Relaxed structures from a DFT study of Co(CO)3(NO) adsorbed on α-quartz SiO2(0001) with 9.7 geminal silanols per nm²

They can include metastable forms and reference structures, such as a clean host or a free molecule. Learned potentials proposed many of the starting structures, and made any amorphous part.

A slab (C3CoH28NO88Si35), relaxed in r2SCAN+rVV10 with the first 56 atoms held:
156
Lattice="12.8783 0 0 -6.4392 11.153 0 0 0 30" pbc="T T F"
O 4.898 0.035 5
H 0.004 0.703 5.009
O 0.299 1.628 5
H 8.283 2.296 5.009
O 8.578 3.221 5
H 3.683 3.89 5.009
O 3.978 4.815 5
H -0.916 5.483 5.009
O -0.621 6.408 5
H 7.363 7.076 5.009
O 7.658 8.001 5
H 2.764 8.669 5.009
O 3.058 9.595 5
H -1.836 10.263 5.009
H 6.634 0.006 5.192
H 2.035 1.599 5.192
H 10.314 3.192 5.192
H 5.714 4.786 5.192
H 1.115 6.379 5.192
H -3.485 7.972 5.192
H 4.794 9.565 5.192
O 7.541 0.274 5.441
O 2.942 1.867 5.441
O -1.658 3.46 5.441
O 6.621 5.053 5.441
O 2.022 6.647 5.441
O -2.578 8.24 5.441
O 5.701 9.833 5.441
Si 4.106 0.968 6.098
Si -0.493 2.562 6.098
Si 7.786 4.155 6.098
Si 3.187 5.748 6.098
Si -1.413 7.341 6.098
Si 6.866 8.935 6.098
Si 2.267 10.528 6.098
O 9.677 0.513 6.697
O 5.077 2.107 6.697
O 0.478 3.7 6.697
O 8.757 5.293 6.697
O 4.157 6.887 6.697
O -0.442 8.48 6.697
O -5.042 10.073 6.697
O -0.869 1.538 7.291
O 7.41 3.131 7.291
O 2.81 4.724 7.291
O -1.789 6.317 7.291
O 6.49 7.911 7.291
O 1.891 9.504 7.291
O -2.709 11.097 7.291
Si 10.744 0.739 7.89
Si 6.144 2.333 7.89
Si 1.545 3.926 7.89
Si -3.054 5.519 7.89
Si 5.224 7.113 7.89
Si 0.625 8.706 7.89
Si -3.974 10.299 7.89
O 6.615 0.911 8.479
O 2.017 2.507 8.488
O 10.297 4.1 8.488
O 5.697 5.694 8.489
O 1.099 7.287 8.486
O -3.506 8.876 8.481
O 4.78 10.473 8.485
O 10.067 1.574 9.096
O 5.471 3.167 9.098
O 0.865 4.761 9.094
O 9.14 6.351 9.093
O 4.547 7.95 9.095
O -0.052 9.542 9.095
O -4.649 11.134 9.097
Si 1.751 1.475 9.702
Si 10.03 3.068 9.702
Si 5.433 4.661 9.703
Si 0.829 6.255 9.699
Si -3.781 7.846 9.694
Si 4.511 9.444 9.7
Si -0.09 11.037 9.697
O 4.901 0.094 10.381
O 0.3 1.678 10.382
O 8.581 3.275 10.384
O 3.979 4.863 10.377
O -0.623 6.466 10.375
O 7.645 8.053 10.37
O 3.06 9.656 10.378
O 7.498 0.132 10.808
O 2.894 1.713 10.821
O -1.702 3.303 10.819
O 6.577 4.897 10.821
O 1.973 6.486 10.818
O -2.641 8.083 10.813
O 5.652 9.681 10.821
Si 4.192 1.034 11.491
Si -0.407 2.622 11.489
Si 7.873 4.216 11.494
Si 3.271 5.804 11.485
Si -1.338 7.412 11.475
Si 6.949 8.995 11.485
Si 2.352 10.604 11.482
O 9.859 0.541 11.996
O 5.255 2.131 12.002
O 0.662 3.717 11.994
O 8.945 5.309 11.999
O 4.344 6.897 11.986
O -0.281 8.529 11.961
O -4.852 10.082 11.99
O 3.742 0.201 12.801
O -0.857 1.796 12.804
O 7.421 3.386 12.805
O 2.824 4.974 12.797
O -1.774 6.588 12.795
O 6.5 8.165 12.798
O 1.889 9.775 12.79
Si 10.771 0.892 13.292
Si 6.172 2.482 13.294
Si 1.575 4.071 13.287
Si -3.018 5.677 13.289
Si 5.253 7.255 13.281
Si 0.645 8.853 13.251
Si -3.943 10.442 13.285
O 1.401 7.574 13.894
O 6.911 1.225 13.997
O 2.302 2.821 14.009
O -2.268 4.429 13.996
O 6 6.014 13.999
O -3.197 9.197 14
O 5.073 10.788 13.992
H 0.986 6.705 14.076
H 6.5 0.364 14.199
H 1.894 1.95 14.185
H 10.199 3.563 14.19
H 5.583 5.157 14.218
H 3.356 7.972 14.198
H -3.603 8.328 14.195
H 4.649 9.933 14.2
O 1.566 0.183 14.292
H 8.909 1.58 14.327
O 9.858 1.794 14.304
H 4.307 3.194 14.325
O 5.262 3.379 14.314
H -0.307 4.793 14.28
O 0.65 4.982 14.289
H 7.978 6.374 14.282
O 8.932 6.569 14.297
O 4.31 8.145 14.282
H -1.223 9.508 14.299
O -0.267 9.701 14.312
H -5.827 11.14 14.279
O 3.323 5.528 16.044
O 2.461 9.962 16.078
O -0.924 6.999 16.241
C 2.687 6.295 16.602
C 2.161 9.003 16.624
C 0.092 7.193 16.725
Co 1.689 7.502 17.454
N 1.767 7.525 19.09
O 1.814 7.562 20.24

A slab (C3CoH28NO88Si35), relaxed in r2SCAN+rVV10 with the first 56 atoms held:
156
Lattice="12.8783 0 0 -6.4392 11.153 0 0 0 30" pbc="T T F"
O 4.898 0.035 5
H 0.004 0.703 5.009
O 0.299 1.628 5
H 8.283 2.296 5.009
O 8.578 3.221 5
H 3.683 3.89 5.009
O 3.978 4.815 5
H -0.916 5.483 5.009
O -0.621 6.408 5
H 7.363 7.076 5.009
O 7.658 8.001 5
H 2.764 8.669 5.009
O 3.058 9.595 5
H -1.836 10.263 5.009
H 6.634 0.006 5.192
H 2.035 1.599 5.192
H 10.314 3.192 5.192
H 5.714 4.786 5.192
H 1.115 6.379 5.192
H -3.485 7.972 5.192
H 4.794 9.565 5.192
O 7.541 0.274 5.441
O 2.942 1.867 5.441
O -1.658 3.46 5.441
O 6.621 5.053 5.441
O 2.022 6.647 5.441
O -2.578 8.24 5.441
O 5.701 9.833 5.441
Si 4.106 0.968 6.098
Si -0.493 2.562 6.098
Si 7.786 4.155 6.098
Si 3.187 5.748 6.098
Si -1.413 7.341 6.098
Si 6.866 8.935 6.098
Si 2.267 10.528 6.098
O 9.677 0.513 6.697
O 5.077 2.107 6.697
O 0.478 3.7 6.697
O 8.757 5.293 6.697
O 4.157 6.887 6.697
O -0.442 8.48 6.697
O -5.042 10.073 6.697
O -0.869 1.538 7.291
O 7.41 3.131 7.291
O 2.81 4.724 7.291
O -1.789 6.317 7.291
O 6.49 7.911 7.291
O 1.891 9.504 7.291
O -2.709 11.097 7.291
Si 10.744 0.739 7.89
Si 6.144 2.333 7.89
Si 1.545 3.926 7.89
Si -3.054 5.519 7.89
Si 5.224 7.113 7.89
Si 0.625 8.706 7.89
Si -3.974 10.299 7.89
O 6.619 0.914 8.486
O 2.013 2.503 8.481
O 10.299 4.1 8.485
O 5.695 5.691 8.479
O 1.097 7.287 8.488
O -3.501 8.88 8.488
O 4.78 10.474 8.488
O 10.066 1.576 9.095
O 5.466 3.169 9.095
O 0.869 4.76 9.097
O 9.146 6.354 9.095
O 4.551 7.947 9.098
O -0.055 9.541 9.094
O -4.659 11.131 9.093
Si 1.737 1.473 9.694
Si 10.029 3.07 9.7
Si 5.428 4.665 9.697
Si 0.829 6.255 9.701
Si -3.77 7.848 9.701
Si 4.512 9.441 9.702
Si -0.092 11.035 9.699
O 4.894 0.094 10.372
O 0.285 1.681 10.369
O 8.578 3.283 10.376
O 3.98 4.876 10.379
O -0.623 6.459 10.378
O 7.658 8.057 10.38
O 3.057 9.646 10.373
O 7.49 0.114 10.819
O 2.876 1.71 10.814
O -1.709 3.308 10.821
O 6.576 4.91 10.809
O 1.971 6.492 10.822
O -2.626 8.082 10.82
O 5.654 9.677 10.823
Si 4.18 1.039 11.474
Si -0.412 2.622 11.485
Si 7.87 4.229 11.481
Si 3.27 5.813 11.49
Si -1.33 7.401 11.487
Si 6.951 8.996 11.492
Si 2.349 10.584 11.484
O 9.86 0.524 11.988
O 5.237 2.155 11.961
O 0.666 3.708 11.99
O 8.938 5.32 11.995
O 4.332 6.912 12.002
O -0.261 8.496 11.992
O -4.856 10.089 11.998
O 3.745 0.213 12.794
O -0.861 1.792 12.797
O 7.408 3.401 12.789
O 2.821 4.979 12.8
O -1.777 6.574 12.802
O 6.5 8.164 12.803
O 1.902 9.75 12.794
Si 10.769 0.884 13.283
Si 6.163 2.48 13.25
Si 1.575 4.068 13.285
Si -3.028 5.671 13.29
Si 5.249 7.263 13.293
Si 0.652 8.85 13.285
Si -3.94 10.457 13.288
O 6.918 1.201 13.895
O 2.321 2.823 14
O -2.288 4.416 13.994
O 5.988 6.005 13.996
O 1.377 7.601 14.009
O -3.191 9.209 13.996
O 5.077 10.796 14.002
H 6.503 0.331 14.074
H 8.872 1.602 14.2
H 1.916 1.954 14.195
H 10.166 3.56 14.201
H 5.576 5.144 14.198
H 0.97 6.729 14.185
H -3.601 8.342 14.188
H 4.66 9.939 14.221
H 0.617 0.003 14.281
O 1.571 0.197 14.295
O 9.827 1.775 14.283
H 4.296 3.135 14.299
O 5.251 3.33 14.31
H -0.308 4.766 14.28
O 0.646 4.963 14.291
H 7.987 6.362 14.323
O 8.936 6.575 14.3
H 3.385 7.978 14.324
O 4.34 8.161 14.313
H -1.23 9.575 14.273
O -0.274 9.763 14.284
O 2.367 10.316 16.022
O 7.952 3.594 16.121
O 4.555 0.663 16.207
C 1.726 11.075 16.585
C 5.569 0.837 16.705
C 7.646 2.63 16.652
Co 7.163 1.114 17.452
N 7.234 1.084 19.088
O 7.283 1.066 20.238

A slab (C3CoH28NO88Si35), relaxed in r2SCAN+rVV10 with the first 56 atoms held:
156
Lattice="12.8783 0 0 -6.4392 11.153 0 0 0 30" pbc="T T F"
O 4.898 0.035 5
H 0.004 0.703 5.009
O 0.299 1.628 5
H 8.283 2.296 5.009
O 8.578 3.221 5
H 3.683 3.89 5.009
O 3.978 4.815 5
H -0.916 5.483 5.009
O -0.621 6.408 5
H 7.363 7.076 5.009
O 7.658 8.001 5
H 2.764 8.669 5.009
O 3.058 9.595 5
H -1.836 10.263 5.009
H 6.634 0.006 5.192
H 2.035 1.599 5.192
H 10.314 3.192 5.192
H 5.714 4.786 5.192
H 1.115 6.379 5.192
H -3.485 7.972 5.192
H 4.794 9.565 5.192
O 7.541 0.274 5.441
O 2.942 1.867 5.441
O -1.658 3.46 5.441
O 6.621 5.053 5.441
O 2.022 6.647 5.441
O -2.578 8.24 5.441
O 5.701 9.833 5.441
Si 4.106 0.968 6.098
Si -0.493 2.562 6.098
Si 7.786 4.155 6.098
Si 3.187 5.748 6.098
Si -1.413 7.341 6.098
Si 6.866 8.935 6.098
Si 2.267 10.528 6.098
O 9.677 0.513 6.697
O 5.077 2.107 6.697
O 0.478 3.7 6.697
O 8.757 5.293 6.697
O 4.157 6.887 6.697
O -0.442 8.48 6.697
O -5.042 10.073 6.697
O -0.869 1.538 7.291
O 7.41 3.131 7.291
O 2.81 4.724 7.291
O -1.789 6.317 7.291
O 6.49 7.911 7.291
O 1.891 9.504 7.291
O -2.709 11.097 7.291
Si 10.744 0.739 7.89
Si 6.144 2.333 7.89
Si 1.545 3.926 7.89
Si -3.054 5.519 7.89
Si 5.224 7.113 7.89
Si 0.625 8.706 7.89
Si -3.974 10.299 7.89
O 6.618 0.915 8.489
O 2.02 2.507 8.485
O 10.29 4.096 8.482
O 5.7 5.694 8.485
O 1.096 7.283 8.477
O -3.501 8.88 8.487
O 4.78 10.474 8.489
O 10.057 1.571 9.092
O 5.466 3.17 9.095
O 0.867 4.762 9.095
O 9.149 6.354 9.097
O 4.547 7.948 9.096
O -0.048 9.54 9.098
O -4.656 11.134 9.094
Si 1.747 1.475 9.698
Si 10.013 3.065 9.694
Si 5.43 4.664 9.699
Si 0.829 6.257 9.696
Si -3.769 7.848 9.701
Si 4.51 9.442 9.702
Si -0.087 11.035 9.703
O 4.898 0.085 10.375
O 0.295 1.689 10.372
O 8.561 3.272 10.371
O 3.978 4.879 10.374
O -0.621 6.468 10.375
O 7.658 8.055 10.379
O 3.059 9.65 10.381
O 7.495 0.117 10.823
O 2.891 1.705 10.817
O -1.726 3.301 10.814
O 6.57 4.902 10.822
O 1.975 6.506 10.808
O -2.628 8.085 10.822
O 5.654 9.675 10.822
Si 4.189 1.024 11.484
Si -0.419 2.635 11.473
Si 7.865 4.214 11.487
Si 3.27 5.826 11.479
Si -1.329 7.404 11.488
Si 6.95 8.994 11.49
Si 2.353 10.588 11.493
O 9.865 0.528 12
O 5.26 2.118 11.987
O 0.633 3.757 11.955
O 8.944 5.299 11.992
O 4.338 6.917 11.993
O -0.264 8.501 11.998
O -4.861 10.09 11.998
O 3.744 0.191 12.796
O -0.852 1.808 12.794
O 7.413 3.386 12.801
O 2.809 4.997 12.787
O -1.776 6.569 12.798
O 6.504 8.163 12.803
O 1.901 9.755 12.803
Si 1.566 4.07 13.243
Si 10.783 0.897 13.287
Si 6.168 2.474 13.283
Si -3.022 5.659 13.285
Si 5.25 7.263 13.289
Si 0.651 8.852 13.291
Si -3.943 10.441 13.288
O 2.33 2.784 13.861
O 6.917 1.23 13.997
O -2.276 4.414 14
O 5.986 6.004 13.991
O 1.39 7.595 13.995
O -3.211 9.19 14.004
O 5.094 10.803 13.996
H 1.912 1.927 14.082
H 6.504 0.369 14.206
H 4.268 3.178 14.21
H 10.197 3.546 14.197
H 5.56 5.151 14.201
H 0.979 6.735 14.2
H -3.618 8.319 14.184
H 4.683 9.937 14.19
H 0.62 0.006 14.29
O 1.577 0.193 14.3
H 8.901 1.593 14.282
O 9.854 1.79 14.295
O 5.223 3.354 14.292
H -0.297 4.716 14.304
O 0.659 4.909 14.315
H 7.976 6.36 14.284
O 8.93 6.556 14.292
H 3.391 7.955 14.33
O 4.34 8.169 14.301
H -1.218 9.56 14.311
O -0.263 9.748 14.308
O 4.277 0.664 16.07
O 3.339 5.272 16.191
O -0.079 2.335 16.332
N 3.639 1.459 16.609
C 3.076 4.258 16.648
C 0.982 2.462 16.734
Co 2.681 2.626 17.239
C 2.588 2.83 19.017
O 2.545 2.943 20.15

A slab (C3CoH28NO88Si35), relaxed in r2SCAN+rVV10 with the first 56 atoms held:
156
Lattice="12.8783 0 0 -6.4392 11.153 0 0 0 30" pbc="T T F"
O 4.898 0.035 5
H 0.004 0.703 5.009
O 0.299 1.628 5
H 8.283 2.296 5.009
O 8.578 3.221 5
H 3.683 3.89 5.009
O 3.978 4.815 5
H -0.916 5.483 5.009
O -0.621 6.408 5
H 7.363 7.076 5.009
O 7.658 8.001 5
H 2.764 8.669 5.009
O 3.058 9.595 5
H -1.836 10.263 5.009
H 6.634 0.006 5.192
H 2.035 1.599 5.192
H 10.314 3.192 5.192
H 5.714 4.786 5.192
H 1.115 6.379 5.192
H -3.485 7.972 5.192
H 4.794 9.565 5.192
O 7.541 0.274 5.441
O 2.942 1.867 5.441
O -1.658 3.46 5.441
O 6.621 5.053 5.441
O 2.022 6.647 5.441
O -2.578 8.24 5.441
O 5.701 9.833 5.441
Si 4.106 0.968 6.098
Si -0.493 2.562 6.098
Si 7.786 4.155 6.098
Si 3.187 5.748 6.098
Si -1.413 7.341 6.098
Si 6.866 8.935 6.098
Si 2.267 10.528 6.098
O 9.677 0.513 6.697
O 5.077 2.107 6.697
O 0.478 3.7 6.697
O 8.757 5.293 6.697
O 4.157 6.887 6.697
O -0.442 8.48 6.697
O -5.042 10.073 6.697
O -0.869 1.538 7.291
O 7.41 3.131 7.291
O 2.81 4.724 7.291
O -1.789 6.317 7.291
O 6.49 7.911 7.291
O 1.891 9.504 7.291
O -2.709 11.097 7.291
Si 10.744 0.739 7.89
Si 6.144 2.333 7.89
Si 1.545 3.926 7.89
Si -3.054 5.519 7.89
Si 5.224 7.113 7.89
Si 0.625 8.706 7.89
Si -3.974 10.299 7.89
O 6.619 0.914 8.486
O 2.016 2.503 8.477
O 10.297 4.1 8.488
O 5.699 5.695 8.488
O 1.099 7.288 8.489
O -3.499 8.88 8.485
O 4.774 10.47 8.481
O 10.068 1.574 9.097
O 5.467 3.169 9.096
O 0.872 4.76 9.098
O 9.143 6.354 9.094
O 4.538 7.944 9.093
O -0.053 9.543 9.095
O -4.652 11.135 9.095
Si 1.75 1.478 9.696
Si 10.03 3.068 9.702
Si 5.43 4.662 9.701
Si 0.833 6.254 9.703
Si -3.77 7.848 9.699
Si 4.495 9.439 9.693
Si -0.09 11.037 9.7
O 4.898 0.096 10.378
O 0.301 1.689 10.378
O 8.578 3.275 10.379
O 3.98 4.87 10.38
O -0.622 6.456 10.375
O 7.657 8.063 10.374
O 3.043 9.648 10.367
O 7.49 0.122 10.822
O 2.898 1.726 10.807
O -1.707 3.304 10.822
O 6.574 4.897 10.82
O 1.976 6.49 10.823
O -2.625 8.079 10.816
O 5.634 9.674 10.814
Si 4.191 1.045 11.481
Si -0.408 2.626 11.49
Si 7.871 4.216 11.488
Si 3.273 5.808 11.493
Si -1.329 7.396 11.485
Si 6.941 9.008 11.474
Si 2.348 10.589 11.484
O 9.866 0.522 11.989
O 5.259 2.135 11.995
O 0.654 3.724 12.002
O 8.939 5.312 11.995
O 4.345 6.902 11.999
O -0.254 8.487 11.986
O -4.888 10.132 11.959
O 3.727 0.218 12.79
O -0.855 1.79 12.799
O 7.424 3.387 12.802
O 2.824 4.974 12.802
O -1.776 6.565 12.797
O 6.507 8.181 12.794
O 1.902 9.758 12.797
Si -3.953 10.442 13.246
Si 10.776 0.88 13.284
Si 6.173 2.484 13.29
Si 1.573 4.073 13.293
Si -3.024 5.662 13.288
Si 5.263 7.269 13.286
Si 0.656 8.847 13.281
O -3.187 9.155 13.861
O 6.913 1.227 13.991
O 2.313 2.813 13.992
O -2.294 4.411 14.004
O 6.013 6.022 13.995
O 1.407 7.607 13.998
O 5.081 10.786 13.997
H -3.606 8.299 14.083
H 6.488 0.374 14.201
H 1.899 1.956 14.203
H 10.176 3.541 14.185
H 5.603 5.155 14.187
H 0.988 6.753 14.224
H -1.244 9.561 14.197
H 4.674 9.918 14.189
O 1.578 0.12 14.324
H 8.894 1.579 14.281
O 9.848 1.774 14.292
H 4.312 3.176 14.326
O 5.262 3.389 14.302
H -0.288 4.787 14.329
O 0.667 4.97 14.316
H 7.974 6.377 14.28
O 8.93 6.566 14.297
H 3.383 7.966 14.286
O 4.337 8.161 14.298
O -0.289 9.735 14.282
H -5.818 11.091 14.301
O -1.17 7.094 16.062
O 4.388 0.414 16.181
O 7.292 8.553 16.319
C -1.863 7.851 16.566
C -2.399 10.582 16.645
N -4.547 8.741 16.781
Co -3.007 9.026 17.255
C -2.572 9.058 18.994
O -2.312 9.077 20.104
